Relaxed point defects in ZnIn2GeN4 (I-42m)

Each is one defect in a periodic cell, named by the atoms that it adds and removes. Nearby atoms may have rearranged, and its site needn't be the most stable one. Unless it was free, the lattice is the bulk crystal's, which may come from another functional.

One interstitial Cd atom (CdGe8In16N32Zn8), relaxed in r2SCAN with the lattice free:
65
Lattice="-9.6676 0.0222 0 4.8227 4.8227 9.4469 -0.0444 19.3352 18.8939" pbc="T T T"
In -4.847 2.434 2.396
In -0.004 2.466 2.473
N -5.967 3.719 3.728
N -1.165 3.745 3.751
Ge -0.01 4.831 4.754
N 1.057 3.672 5.781
N -3.777 3.776 5.916
N -5.91 5.909 5.916
In -2.207 4.827 7.121
In 2.188 4.836 7.121
In -0.018 7.293 7.142
Zn -4.844 4.842 7.378
N -3.485 6.201 8.303
N 1.245 6.16 8.486
N -6.184 8.421 8.486
N -1.308 8.378 8.465
Ge -2.422 7.264 9.496
Ge 2.358 7.286 9.522
Zn -4.855 9.676 9.54
Zn -0.021 9.665 9.508
N -1.33 6.125 10.539
N -3.561 8.356 10.539
N 1.244 8.401 10.541
N 3.388 6.256 10.69
In -2.43 9.662 11.843
In 2.388 9.668 11.843
In -0.018 12.074 11.843
In -4.861 12.042 11.92
N -3.699 10.763 13.198
N 1.103 10.789 13.175
N -1.119 13.343 13.198
N -5.979 13.397 13.17
Ge -0.021 9.665 14.15
Zn -2.463 12.107 14.218
Zn 2.395 12.081 14.216
Ge -4.866 14.51 14.21
Ge -0.032 14.499 14.201
N 3.746 10.814 15.228
N 1.128 13.432 15.228
N -1.192 15.566 15.228
N -3.75 13.394 15.251
In -0.037 12.301 16.568
In -2.493 14.507 16.589
In 2.429 14.49 16.589
In -0.027 16.697 16.568
In -4.868 16.882 16.589
N -1.402 17.974 17.75
N -3.579 15.797 17.912
N 1.297 15.754 17.933
N -6.132 18.015 17.933
Ge -2.465 16.911 18.943
Ge 2.423 16.866 18.969
Zn -4.877 19.344 18.987
Cd -0.043 19.333 19.318
N -1.326 15.819 19.986
N 3.537 15.752 19.988
N -3.556 18.05 19.986
N 1.393 17.897 20.136
In -2.511 19.338 21.367
In 2.425 19.328 21.367
N 1.07 20.445 22.617
N -3.79 20.499 22.645
Zn -2.446 21.736 23.665
Zn 2.364 21.739 23.663
N -1.159 20.448 24.698
